Relaxed structures from a DFT study of Sb on Ga's site in GaN (P63mc)

They can include metastable forms and reference structures, such as a clean host or a free molecule. Learned potentials proposed many of the starting structures, and made any amorphous part.

A periodic cell (Ga149N150Sb, charge +2), relaxed in HSE06:
300
Lattice="15.9242 0 0 -7.9621 13.7908 0 0 0 15.534" pbc="T T T"
Ga 6.369 1.853 0.002
Ga -1.593 4.577 -0.001
Ga -3.203 7.278 0.017
Ga 0.016 7.278 0.017
Ga 3.196 7.348 0.002
Ga 9.542 7.348 0.002
Ga -4.853 10.137 0.017
Ga 1.667 10.137 0.017
Ga -6.388 12.882 -0.001
Ga -3.244 12.925 0.017
Ga 0.057 12.925 0.017
Ga 3.202 12.882 -0.001
N -0.001 1.839 1.948
N 3.183 1.839 1.948
N 9.554 1.839 1.948
N 12.739 1.839 1.948
N -1.593 4.599 1.95
N 1.591 4.597 1.948
N 4.776 4.597 1.949
N 7.962 4.597 1.949
N 11.147 4.597 1.948
N 6.369 7.356 1.949
N 4.776 10.114 1.948
N 7.961 10.114 1.948
N -6.369 12.871 1.95
N 3.182 12.871 1.95
N 6.369 12.872 1.948
N 6.369 1.837 1.952
N -3.184 7.355 1.953
N -0.002 7.355 1.953
N 3.183 7.356 1.952
N 9.555 7.356 1.952
N -4.777 10.115 1.953
N -1.593 10.113 1.975
N 1.591 10.115 1.953
N -3.187 12.87 1.953
N 0 12.87 1.953
Ga 1.589 0.922 2.59
Ga 4.772 0.937 2.598
Ga 7.965 0.937 2.598
Ga 11.149 0.922 2.59
Ga 14.331 0.92 2.588
Ga 0 3.674 2.59
Ga 3.186 3.679 2.59
Ga 6.369 3.683 2.59
Ga 9.552 3.679 2.59
Ga 12.738 3.674 2.59
Ga -1.593 6.423 2.605
Ga 1.605 6.424 2.598
Ga 4.781 6.434 2.59
Ga 7.957 6.433 2.59
Ga 11.133 6.423 2.598
Ga -3.243 9.161 2.632
Ga 0.056 9.161 2.632
Ga 3.201 9.189 2.598
Ga 6.369 9.192 2.59
Ga 9.536 9.189 2.598
Ga -4.789 11.959 2.605
Ga -1.593 12.018 2.632
Ga 1.603 11.959 2.605
Ga 4.78 11.953 2.59
Ga 7.957 11.953 2.59
N 1.592 0.919 4.539
N 4.777 0.918 4.543
N 7.961 0.918 4.543
N 11.146 0.919 4.539
N 14.331 0.92 4.538
N -0.001 3.678 4.539
N 3.184 3.678 4.539
N 6.369 3.677 4.539
N 9.554 3.678 4.539
N 12.739 3.678 4.539
N -1.593 6.437 4.547
N 1.59 6.437 4.543
N 4.776 6.436 4.539
N 7.962 6.436 4.539
N 11.148 6.437 4.543
N 3.182 9.195 4.543
N 6.369 9.194 4.539
N 9.556 9.195 4.543
N -4.777 11.951 4.547
N 1.59 11.951 4.547
N 4.776 11.952 4.539
N 7.962 11.952 4.539
N -3.184 9.195 4.551
N -0.003 9.195 4.551
N -1.593 11.95 4.551
Ga -0.002 1.838 5.177
Ga 3.181 1.841 5.179
Ga 6.369 1.843 5.181
Ga 9.557 1.841 5.179
Ga 12.74 1.838 5.177
Ga -1.593 4.59 5.18
Ga 1.592 4.593 5.179
Ga 4.777 4.597 5.177
Ga 7.961 4.597 5.177
Ga 11.146 4.593 5.179
Ga -3.187 7.346 5.192
Ga 0.001 7.346 5.192
Ga 3.187 7.353 5.181
Ga 6.369 7.355 5.177
Ga 9.55 7.353 5.181
Ga -4.787 10.117 5.192
Ga -1.593 10.113 5.197
Ga 1.601 10.117 5.192
Ga 4.78 10.115 5.179
Ga 7.958 10.115 5.179
Ga -6.376 12.875 5.18
Ga -3.193 12.878 5.192
Ga 0.007 12.878 5.192
Ga 3.19 12.875 5.18
Ga 6.369 12.873 5.177
N -0.001 1.839 7.128
N 3.184 1.839 7.129
N 6.369 1.839 7.13
N 9.554 1.839 7.129
N 12.739 1.839 7.128
N -1.593 4.597 7.13
N 1.591 4.597 7.129
N 4.776 4.597 7.128
N 7.961 4.597 7.128
N 11.146 4.597 7.129
N -3.186 7.356 7.138
N -0.001 7.356 7.138
N 3.184 7.355 7.13
N 6.369 7.356 7.128
N 9.554 7.355 7.13
N -4.777 10.113 7.138
N -1.593 10.113 7.142
N 1.591 10.113 7.138
N 4.777 10.114 7.129
N 7.961 10.114 7.129
N -6.371 12.872 7.13
N -3.185 12.871 7.138
N -0.001 12.871 7.138
N 3.184 12.872 7.13
N 6.369 12.872 7.128
Ga 1.59 0.921 7.764
Ga 4.776 0.926 7.765
Ga 7.962 0.926 7.765
Ga 11.148 0.921 7.764
Ga 14.331 0.92 7.763
Ga 0 3.676 7.764
Ga 3.185 3.678 7.764
Ga 6.369 3.68 7.763
Ga 9.553 3.678 7.763
Ga 12.738 3.676 7.764
Ga -1.593 6.43 7.767
Ga 1.596 6.432 7.765
Ga 4.779 6.435 7.763
Ga 7.959 6.435 7.763
Ga 11.141 6.432 7.765
Ga -3.189 9.192 7.772
Ga 0.003 9.192 7.772
Ga 3.19 9.192 7.765
Ga 6.369 9.193 7.763
Ga 9.548 9.192 7.765
Ga -4.783 11.955 7.767
Ga -1.593 11.956 7.772
Ga 1.597 11.955 7.767
Ga 4.779 11.953 7.764
Ga 7.959 11.953 7.764
N 1.591 0.92 9.718
N 4.776 0.923 9.719
N 7.962 0.923 9.719
N 11.146 0.92 9.718
N 14.331 0.92 9.717
N -0.001 3.677 9.718
N 3.185 3.678 9.717
N 6.369 3.679 9.717
N 9.553 3.678 9.717
N 12.738 3.677 9.718
N -1.593 6.433 9.721
N 1.594 6.434 9.719
N 4.777 6.436 9.717
N 7.961 6.436 9.717
N 11.144 6.434 9.719
N -3.187 9.193 9.733
N 0.001 9.193 9.733
N 3.187 9.193 9.719
N 6.369 9.193 9.717
N 9.551 9.193 9.719
N -4.781 11.954 9.721
N -1.593 11.954 9.733
N 1.594 11.954 9.721
N 4.777 11.952 9.718
N 7.961 11.952 9.718
Ga 3.181 1.842 10.349
Ga 6.369 1.844 10.349
Ga 9.557 1.842 10.349
Ga 1.593 4.593 10.349
Ga 4.777 4.597 10.35
Ga 7.961 4.597 10.35
Ga 11.145 4.593 10.349
Ga -3.189 7.343 10.341
Ga 0.002 7.343 10.341
Ga 3.188 7.353 10.349
Ga 6.369 7.355 10.35
Ga 9.549 7.353 10.349
Ga -4.79 10.117 10.341
Ga -1.593 10.113 10.337
Ga 1.604 10.117 10.341
Ga 4.781 10.115 10.349
Ga 7.957 10.115 10.349
Ga -3.195 12.881 10.341
Ga 0.009 12.881 10.341
Ga -0.002 1.838 10.35
Ga 12.74 1.838 10.35
Ga -1.593 4.589 10.35
Ga -6.377 12.875 10.35
Ga 3.191 12.875 10.35
Ga 6.369 12.873 10.35
N -0.001 1.839 12.305
N 3.182 1.84 12.305
N 6.369 1.84 12.306
N 9.556 1.84 12.305
N 12.739 1.839 12.305
N -1.593 4.596 12.307
N 1.591 4.595 12.305
N 4.776 4.597 12.305
N 7.961 4.597 12.305
N 11.146 4.595 12.305
N -3.187 7.347 12.307
N 0.001 7.347 12.307
N 3.185 7.355 12.306
N 6.369 7.355 12.305
N 9.553 7.355 12.306
N -4.786 10.117 12.307
N -1.593 10.113 12.334
N 1.6 10.117 12.308
N 4.778 10.115 12.305
N 7.959 10.115 12.305
N -6.372 12.872 12.307
N -3.193 12.877 12.307
N 0.006 12.877 12.307
N 3.185 12.872 12.307
N 6.369 12.872 12.305
Ga 1.589 0.923 12.938
Ga 4.773 0.935 12.933
Ga 7.964 0.935 12.933
Ga 11.149 0.923 12.938
Ga 14.331 0.92 12.939
Ga 0 3.674 12.938
Ga 3.186 3.679 12.937
Ga 6.369 3.682 12.938
Ga 9.552 3.679 12.937
Ga 12.737 3.674 12.938
Ga -1.593 6.424 12.933
Ga 1.603 6.426 12.933
Ga 4.78 6.434 12.938
Ga 7.957 6.434 12.938
Ga 11.134 6.426 12.933
Ga -3.21 9.18 12.86
Ga 0.024 9.18 12.86
Ga 3.199 9.189 12.933
Ga 6.369 9.192 12.937
Ga 9.539 9.189 12.933
Ga -4.788 11.958 12.933
Ga -1.593 11.981 12.86
Ga 1.602 11.958 12.933
Ga 4.781 11.953 12.938
Ga 7.957 11.953 12.938
N 1.593 0.921 14.894
N 4.779 0.928 14.891
N 7.959 0.928 14.891
N 11.144 0.921 14.894
N 14.331 0.92 14.894
N 0.001 3.679 14.894
N 3.187 3.68 14.892
N 6.369 3.679 14.893
N 9.551 3.68 14.892
N 12.737 3.679 14.894
N -1.593 6.438 14.896
N 1.6 6.434 14.891
N 4.778 6.435 14.893
N 7.96 6.435 14.893
N 11.138 6.434 14.891
N -3.216 9.177 14.883
N 0.029 9.177 14.884
N 3.19 9.188 14.891
N 6.369 9.19 14.892
N 9.548 9.188 14.891
N -4.776 11.951 14.896
N -1.593 11.987 14.884
N 1.59 11.951 14.896
N 4.777 11.95 14.894
N 7.961 11.95 14.894
Ga -0.003 1.838 15.531
Ga 12.741 1.838 15.531
Ga 3.176 1.85 15.532
Ga 9.561 1.85 15.532
Ga 1.597 4.585 15.532
Ga 4.779 4.598 15.532
Ga 7.959 4.598 15.532
Ga 11.14 4.585 15.532
Ga 6.369 7.353 15.532
Sb -1.593 10.113 15.519
Ga 4.79 10.115 15.532
Ga 7.948 10.115 15.531
Ga 6.369 12.874 15.531

A periodic cell (Ga149N150Sb, charge +1, net moment 1 μB), relaxed in HSE06:
300
Lattice="15.9242 0 0 -7.9621 13.7908 0 0 0 15.534" pbc="T T T"
Ga -0.004 1.826 0.006
Ga 3.187 1.826 0.006
Ga 6.371 1.837 0.001
Ga 9.554 1.839 0
Ga 12.736 1.837 0.001
Ga -1.599 4.594 0.011
Ga 4.782 4.594 0.011
Ga 7.964 4.596 0.001
Ga 11.144 4.596 0.001
Ga -3.199 7.359 0.006
Ga 6.382 7.359 0.006
Ga 9.554 7.357 0.002
Ga -4.781 10.115 0
Ga -1.603 10.123 0.006
Ga 1.592 10.119 0.011
Ga 4.786 10.123 0.006
Ga 7.964 10.115 0
Ga -6.371 12.868 0
Ga -3.187 12.871 0.002
Ga -0.001 12.874 0.001
Ga 3.184 12.874 0.001
Ga 6.37 12.871 0.002
Ga 1.592 4.543 0.056
Ga -0.047 7.382 0.056
Ga 3.23 7.382 0.056
N -0.002 1.838 1.955
N 3.185 1.838 1.955
N 6.369 1.839 1.951
N 9.554 1.839 1.951
N 12.738 1.839 1.951
N -1.592 4.597 1.958
N 1.592 4.587 1.983
N 4.775 4.597 1.958
N 7.962 4.597 1.951
N 11.146 4.597 1.951
N -3.187 7.355 1.955
N -0.009 7.36 1.983
N 3.192 7.36 1.983
N 6.37 7.355 1.955
N 9.554 7.356 1.952
N -4.778 10.113 1.951
N -1.594 10.114 1.955
N 1.592 10.112 1.958
N 4.777 10.114 1.955
N 7.961 10.113 1.951
N -6.371 12.871 1.951
N -3.186 12.871 1.952
N -0.001 12.872 1.951
N 3.184 12.872 1.951
N 6.369 12.871 1.952
Ga 1.592 0.916 2.591
Ga 4.779 0.917 2.59
Ga 7.962 0.92 2.588
Ga 11.145 0.92 2.588
Ga 14.328 0.917 2.59
Ga -0.009 3.669 2.606
Ga 3.192 3.669 2.606
Ga 6.373 3.675 2.59
Ga 9.554 3.676 2.588
Ga 12.734 3.675 2.59
Ga -1.604 6.433 2.606
Ga 1.592 6.436 2.601
Ga 4.787 6.433 2.606
Ga 7.965 6.434 2.59
Ga 11.143 6.434 2.59
Ga -3.189 9.195 2.591
Ga -0.004 9.205 2.606
Ga 3.187 9.205 2.606
Ga 6.372 9.195 2.591
Ga 9.554 9.194 2.589
Ga -4.779 11.952 2.589
Ga -1.594 11.956 2.59
Ga 1.592 11.957 2.59
Ga 4.777 11.956 2.59
Ga 7.962 11.952 2.589
N 1.592 0.918 4.541
N 4.778 0.919 4.541
N 7.962 0.92 4.54
N 11.146 0.92 4.54
N 14.33 0.919 4.541
N 6.371 3.676 4.54
N 9.554 3.677 4.54
N 12.736 3.676 4.54
N 7.962 6.435 4.541
N 11.145 6.435 4.541
N -3.187 9.195 4.541
N 6.37 9.195 4.541
N 9.554 9.194 4.54
N -4.778 11.952 4.54
N -1.593 11.953 4.541
N 1.592 11.955 4.54
N 4.776 11.953 4.541
N 7.961 11.952 4.54
N -0.003 3.675 4.552
N 3.186 3.675 4.552
N -1.596 6.435 4.552
N 1.592 6.436 4.551
N 4.779 6.435 4.552
N -0.002 9.197 4.552
N 3.185 9.197 4.552
Ga -0.002 1.832 5.178
Ga 3.185 1.832 5.178
Ga 6.37 1.838 5.176
Ga 9.554 1.839 5.176
Ga 12.737 1.838 5.176
Ga -1.599 4.593 5.178
Ga 1.592 4.594 5.181
Ga 4.783 4.593 5.178
Ga 7.963 4.596 5.176
Ga 11.144 4.596 5.176
Ga -3.192 7.358 5.177
Ga -0.003 7.356 5.181
Ga 3.186 7.356 5.181
Ga 6.375 7.358 5.178
Ga 9.554 7.356 5.176
Ga -4.78 10.114 5.176
Ga -1.598 10.117 5.177
Ga 1.592 10.12 5.178
Ga 4.782 10.117 5.178
Ga 7.963 10.114 5.176
Ga -6.371 12.869 5.176
Ga -3.186 12.871 5.176
Ga -0.001 12.873 5.176
Ga 3.184 12.873 5.176
Ga 6.369 12.871 5.176
N -0.001 1.833 7.129
N 3.184 1.833 7.129
N 6.369 1.838 7.129
N 9.554 1.839 7.129
N 12.738 1.838 7.129
N -1.598 4.594 7.128
N 1.592 4.595 7.139
N 4.782 4.594 7.128
N 7.962 4.597 7.129
N 11.145 4.597 7.129
N -3.191 7.357 7.129
N -0.003 7.356 7.139
N 3.186 7.356 7.139
N 6.374 7.357 7.129
N 9.554 7.356 7.129
N -4.779 10.114 7.129
N -1.598 10.116 7.129
N 1.592 10.119 7.128
N 4.781 10.116 7.129
N 7.962 10.114 7.129
N -6.371 12.87 7.129
N -3.186 12.871 7.129
N -0.001 12.872 7.129
N 3.184 12.872 7.129
N 6.37 12.871 7.129
Ga 1.592 0.915 7.763
Ga 4.779 0.917 7.763
Ga 7.962 0.92 7.764
Ga 11.145 0.92 7.764
Ga 14.328 0.917 7.763
Ga -0.01 3.67 7.751
Ga 3.193 3.67 7.751
Ga 6.374 3.674 7.764
Ga 9.554 3.676 7.764
Ga 12.733 3.674 7.764
Ga -1.605 6.432 7.751
Ga 1.592 6.436 7.753
Ga 4.788 6.432 7.751
Ga 7.965 6.435 7.763
Ga 11.142 6.435 7.763
Ga -3.189 9.196 7.763
Ga -0.003 9.206 7.751
Ga 3.186 9.206 7.751
Ga 6.372 9.196 7.763
Ga 9.554 9.194 7.763
Ga -4.779 11.952 7.763
Ga -1.594 11.956 7.763
Ga 1.592 11.958 7.764
Ga 4.777 11.956 7.763
Ga 7.962 11.952 7.763
N 1.592 0.918 9.718
N 4.779 0.918 9.717
N 7.962 0.92 9.718
N 11.145 0.92 9.718
N 14.328 0.918 9.717
N -0.013 3.669 9.708
N 3.196 3.669 9.708
N 6.372 3.676 9.719
N 9.554 3.677 9.718
N 12.736 3.676 9.719
N -1.606 6.43 9.707
N 1.591 6.436 9.735
N 4.789 6.43 9.707
N 7.964 6.434 9.717
N 11.143 6.434 9.717
N -3.187 9.194 9.718
N -0.002 9.208 9.707
N 3.185 9.208 9.707
N 6.37 9.194 9.718
N 9.554 9.194 9.717
N -4.778 11.952 9.717
N -1.593 11.955 9.717
N 1.592 11.955 9.719
N 4.776 11.955 9.717
N 7.961 11.952 9.717
Ga -0.004 1.828 10.348
Ga 3.187 1.828 10.348
Ga -1.601 4.593 10.346
Ga 1.592 4.564 10.281
Ga 4.784 4.593 10.346
Ga -3.197 7.358 10.347
Ga -0.029 7.372 10.28
Ga 3.212 7.372 10.281
Ga 6.38 7.358 10.348
Ga -1.601 10.122 10.347
Ga 1.592 10.122 10.346
Ga 4.784 10.122 10.348
Ga 6.371 1.836 10.352
Ga 9.554 1.839 10.352
Ga 12.736 1.836 10.352
Ga 7.964 4.596 10.352
Ga 11.143 4.596 10.352
Ga 9.554 7.356 10.351
Ga -4.781 10.115 10.352
Ga 7.964 10.115 10.352
Ga -6.371 12.868 10.352
Ga -3.187 12.871 10.351
Ga -0.002 12.875 10.352
Ga 3.185 12.875 10.352
Ga 6.37 12.871 10.351
N -0.007 1.819 12.304
N 3.19 1.819 12.304
N 6.369 1.837 12.307
N 9.554 1.839 12.306
N 12.738 1.837 12.307
N 1.592 4.492 12.26
N -1.594 4.597 12.307
N 4.777 4.597 12.307
N 7.963 4.597 12.307
N 11.144 4.597 12.307
N -3.205 7.36 12.304
N -0.092 7.408 12.26
N 3.275 7.407 12.26
N 6.388 7.36 12.304
N 9.554 7.358 12.304
N -4.781 10.115 12.306
N -1.607 10.128 12.304
N 1.592 10.114 12.307
N 4.79 10.128 12.304
N 7.964 10.115 12.306
N -6.371 12.868 12.306
N -3.189 12.87 12.304
N -0.002 12.872 12.307
N 3.185 12.872 12.307
N 6.372 12.87 12.304
Ga 1.592 0.908 12.945
Ga 4.785 0.908 12.944
Ga 7.964 0.921 12.943
Ga 11.144 0.921 12.943
Ga 14.322 0.908 12.944
Ga 6.381 3.671 12.944
Ga 9.554 3.675 12.943
Ga 12.726 3.671 12.944
Sb 1.591 6.436 12.948
Ga 7.976 6.434 12.944
Ga 11.132 6.434 12.944
Ga -3.196 9.2 12.945
Ga 6.379 9.2 12.945
Ga 9.554 9.195 12.943
Ga -4.779 11.951 12.943
Ga -1.599 11.965 12.944
Ga 1.592 11.966 12.944
Ga 4.782 11.965 12.944
Ga 7.963 11.951 12.943
Ga -0.043 3.627 12.954
Ga 3.227 3.627 12.954
Ga -1.659 6.424 12.954
Ga 4.842 6.424 12.954
Ga -0.024 9.256 12.954
Ga 3.207 9.256 12.954
N 1.592 0.92 14.897
N 4.778 0.919 14.896
N 7.962 0.92 14.895
N 11.145 0.92 14.896
N 14.329 0.919 14.896
N 0 3.676 14.9
N 3.183 3.676 14.9
N 6.367 3.679 14.896
N 9.554 3.677 14.895
N 12.74 3.679 14.896
N -1.594 6.437 14.9
N 4.777 6.437 14.9
N 7.963 6.434 14.896
N 11.144 6.434 14.896
N -3.186 9.194 14.897
N -0.002 9.194 14.9
N 3.186 9.194 14.9
N 6.369 9.194 14.897
N 9.554 9.193 14.896
N 1.592 11.95 14.896
N -4.778 11.952 14.896
N -1.593 11.954 14.896
N 4.776 11.954 14.896
N 7.961 11.952 14.896
N 1.592 6.436 15.033

A periodic cell (Ga149N150Sb), relaxed in HSE06:
300
Lattice="15.9242 0 0 -7.9621 13.7908 0 0 0 15.534" pbc="T T T"
Ga -0.003 1.837 0.005
Ga 3.186 1.836 0.005
Ga 6.368 1.84 0.001
Ga 9.553 1.839 0.001
Ga 12.739 1.84 0.001
Ga -1.583 4.603 0.01
Ga 4.766 4.603 0.01
Ga 7.959 4.597 0.001
Ga 11.147 4.597 0.001
Ga -3.189 7.354 0.005
Ga 6.372 7.354 0.005
Ga 9.553 7.355 0.001
Ga -4.779 10.113 0.002
Ga -1.594 10.116 0.005
Ga 1.591 10.101 0.01
Ga 4.777 10.116 0.005
Ga 7.961 10.113 0.002
Ga -6.371 12.871 0.002
Ga -3.186 12.871 0.001
Ga 0 12.87 0.001
Ga 3.183 12.87 0.001
Ga 6.369 12.871 0.001
Ga 1.591 4.548 0.127
Ga -0.043 7.379 0.127
Ga 3.226 7.379 0.127
N 1.592 6.436 0.188
N -0.013 1.82 1.955
N 3.195 1.82 1.955
N 6.371 1.837 1.952
N 9.553 1.839 1.953
N 12.736 1.837 1.952
N -1.593 4.597 1.963
N 4.776 4.597 1.963
N 7.963 4.596 1.952
N 11.143 4.596 1.952
N -3.208 7.354 1.955
N 6.391 7.354 1.955
N 9.553 7.356 1.951
N -4.78 10.114 1.953
N -1.604 10.132 1.955
N 1.591 10.113 1.963
N 4.787 10.132 1.955
N 7.963 10.114 1.953
N -6.371 12.869 1.953
N -3.187 12.871 1.951
N -0.001 12.874 1.952
N 3.184 12.874 1.952
N 6.37 12.871 1.951
N 1.591 4.478 2.067
N -0.104 7.414 2.067
N 3.287 7.415 2.067
Ga 1.592 6.436 2.394
Ga 1.591 0.918 2.588
Ga 4.782 0.912 2.591
Ga 7.962 0.92 2.59
Ga 11.144 0.92 2.59
Ga 14.325 0.912 2.591
Ga -0.021 3.646 2.633
Ga 3.204 3.646 2.633
Ga 6.371 3.676 2.589
Ga 9.553 3.676 2.59
Ga 12.736 3.676 2.588
Ga -1.631 6.434 2.633
Ga 4.813 6.434 2.633
Ga 7.97 6.435 2.591
Ga 11.136 6.435 2.591
Ga -3.187 9.194 2.588
Ga -0.018 9.227 2.633
Ga 3.201 9.227 2.633
Ga 6.37 9.194 2.589
Ga 9.553 9.194 2.589
Ga -4.779 11.952 2.589
Ga -1.597 11.961 2.591
Ga 1.591 11.955 2.589
Ga 4.78 11.961 2.591
Ga 7.961 11.952 2.589
N 1.591 0.917 4.542
N 4.78 0.916 4.544
N 7.962 0.92 4.543
N 11.145 0.92 4.543
N 14.327 0.916 4.544
N 6.377 3.672 4.541
N 9.553 3.676 4.543
N 12.73 3.672 4.541
N 1.591 6.436 4.483
N 7.966 6.434 4.544
N 11.141 6.434 4.544
N -3.188 9.195 4.542
N 6.371 9.195 4.542
N 9.553 9.193 4.543
N -4.778 11.952 4.543
N -1.595 11.957 4.544
N 1.591 11.962 4.541
N 4.778 11.957 4.544
N 7.961 11.952 4.543
N -0.019 3.664 4.575
N 3.202 3.664 4.575
N -1.614 6.426 4.575
N 4.797 6.426 4.575
N -0.003 9.216 4.575
N 3.186 9.216 4.575
Ga 1.591 4.613 5.136
Ga 0.013 7.347 5.136
Ga 3.17 7.347 5.136
Ga -0.003 1.828 5.185
Ga 3.185 1.828 5.185
Ga 6.37 1.837 5.178
Ga 9.553 1.839 5.178
Ga 12.736 1.837 5.178
Ga -1.607 4.589 5.187
Ga 4.789 4.589 5.188
Ga 7.963 4.596 5.178
Ga 11.143 4.596 5.178
Ga -3.196 7.359 5.185
Ga 6.379 7.359 5.185
Ga 9.553 7.355 5.18
Ga -4.78 10.114 5.177
Ga -1.602 10.12 5.185
Ga 1.591 10.128 5.188
Ga 4.784 10.12 5.185
Ga 7.962 10.114 5.177
Ga -6.371 12.87 5.177
Ga -3.186 12.871 5.18
Ga -0.002 12.874 5.178
Ga 3.184 12.874 5.178
Ga 6.369 12.871 5.18
N -0.002 1.826 7.134
N 3.184 1.826 7.134
N 6.37 1.837 7.133
N 9.553 1.839 7.133
N 12.737 1.837 7.133
N -1.604 4.591 7.133
N 1.591 4.592 7.11
N 4.787 4.591 7.133
N 7.963 4.597 7.133
N 11.144 4.597 7.133
N -3.197 7.361 7.134
N -0.005 7.358 7.11
N 3.188 7.358 7.11
N 6.38 7.361 7.134
N 9.553 7.356 7.133
N -4.781 10.115 7.131
N -1.604 10.12 7.134
N 1.591 10.126 7.133
N 4.787 10.12 7.134
N 7.963 10.115 7.131
N -6.371 12.868 7.131
N -3.187 12.871 7.133
N -0.002 12.873 7.133
N 3.184 12.873 7.133
N 6.369 12.871 7.133
Ga -0.006 3.672 7.736
Ga 3.188 3.672 7.736
Ga -1.601 6.434 7.736
Ga 1.591 6.436 7.717
Ga 4.783 6.434 7.736
Ga -0.004 9.201 7.736
Ga 3.186 9.201 7.736
Ga 1.591 0.914 7.768
Ga 4.779 0.917 7.768
Ga 7.962 0.92 7.768
Ga 11.145 0.92 7.768
Ga 14.328 0.917 7.768
Ga 6.374 3.674 7.77
Ga 9.553 3.677 7.768
Ga 12.733 3.674 7.77
Ga 7.964 6.435 7.768
Ga 11.143 6.435 7.768
Ga -3.191 9.197 7.768
Ga 6.373 9.197 7.768
Ga 9.553 9.194 7.766
Ga -4.779 11.952 7.766
Ga -1.594 11.955 7.768
Ga 1.591 11.958 7.77
Ga 4.777 11.955 7.768
Ga 7.962 11.952 7.766
N 1.591 0.918 9.721
N 4.779 0.918 9.722
N 7.962 0.92 9.722
N 11.145 0.92 9.722
N 14.328 0.918 9.722
N -0.015 3.668 9.69
N 3.197 3.668 9.69
N 6.373 3.675 9.723
N 9.553 3.677 9.722
N 12.734 3.675 9.723
N -1.608 6.429 9.69
N 1.591 6.436 9.682
N 4.791 6.429 9.691
N 7.964 6.434 9.722
N 11.143 6.434 9.722
N -3.187 9.195 9.721
N -0.003 9.21 9.69
N 3.185 9.21 9.691
N 6.37 9.195 9.721
N 9.553 9.194 9.721
N -4.779 11.952 9.721
N -1.594 11.955 9.722
N 1.591 11.957 9.723
N 4.776 11.955 9.722
N 7.961 11.952 9.721
Ga -0.003 1.836 10.347
Ga 3.185 1.836 10.347
Ga -1.595 4.596 10.339
Ga 1.591 4.577 10.256
Ga 4.777 4.596 10.339
Ga -3.189 7.355 10.347
Ga -0.018 7.365 10.256
Ga 3.201 7.365 10.257
Ga 6.372 7.355 10.347
Ga -1.595 10.116 10.347
Ga 1.591 10.114 10.339
Ga 4.777 10.116 10.347
Ga 6.37 1.838 10.357
Ga 9.553 1.839 10.356
Ga 12.737 1.838 10.357
Ga 7.963 4.596 10.357
Ga 11.144 4.596 10.357
Ga 9.553 7.356 10.356
Ga -4.78 10.114 10.356
Ga 7.962 10.114 10.356
Ga -6.371 12.87 10.356
Ga -3.187 12.871 10.356
Ga -0.001 12.873 10.357
Ga 3.184 12.873 10.357
Ga 6.369 12.871 10.356
N 1.592 4.531 12.199
N -0.058 7.388 12.199
N 3.24 7.387 12.199
N -0.003 1.831 12.304
N 3.186 1.831 12.304
N 6.368 1.839 12.31
N 9.553 1.839 12.31
N 12.738 1.839 12.31
N -1.588 4.6 12.301
N 4.771 4.6 12.302
N 7.96 4.597 12.31
N 11.146 4.597 12.31
N -3.194 7.357 12.304
N 6.376 7.357 12.304
N 9.553 7.357 12.309
N -4.78 10.114 12.309
N -1.599 10.119 12.304
N 1.591 10.107 12.302
N 4.782 10.119 12.304
N 7.962 10.114 12.309
N -6.371 12.87 12.309
N -3.187 12.87 12.309
N -0.001 12.871 12.31
N 3.183 12.871 12.31
N 6.37 12.87 12.309
Ga 1.591 0.915 12.946
Ga 4.779 0.915 12.945
Ga 7.962 0.92 12.947
Ga 11.145 0.92 12.947
Ga 14.327 0.915 12.945
Ga -0.015 3.654 12.943
Ga 3.198 3.653 12.943
Ga 6.369 3.677 12.946
Ga 9.553 3.676 12.947
Ga 12.738 3.677 12.946
Ga -1.621 6.435 12.943
Ga 4.804 6.435 12.943
Ga 7.966 6.435 12.945
Ga 11.14 6.435 12.945
Ga -3.19 9.196 12.946
Ga -0.015 9.218 12.943
Ga 3.197 9.218 12.943
Ga 6.373 9.196 12.946
Ga 9.553 9.194 12.947
Ga -4.779 11.952 12.947
Ga -1.596 11.957 12.945
Ga 1.591 11.952 12.946
Ga 4.778 11.957 12.945
Ga 7.962 11.952 12.947
Sb 1.591 6.436 13.038
N 1.591 0.92 14.898
N 4.777 0.92 14.896
N 7.961 0.919 14.898
N 11.146 0.919 14.898
N 14.33 0.92 14.896
N 0.011 3.683 14.894
N 3.172 3.683 14.894
N 6.361 3.682 14.899
N 9.553 3.677 14.898
N 12.746 3.682 14.899
N -1.583 6.444 14.894
N 4.766 6.443 14.894
N 7.961 6.435 14.896
N 11.146 6.435 14.896
N -3.185 9.193 14.898
N -0.003 9.181 14.894
N 3.185 9.181 14.894
N 6.368 9.193 14.898
N 9.553 9.194 14.898
N 1.591 11.943 14.899
N -4.778 11.952 14.898
N -1.593 11.952 14.896
N 4.776 11.952 14.896
N 7.961 11.952 14.898
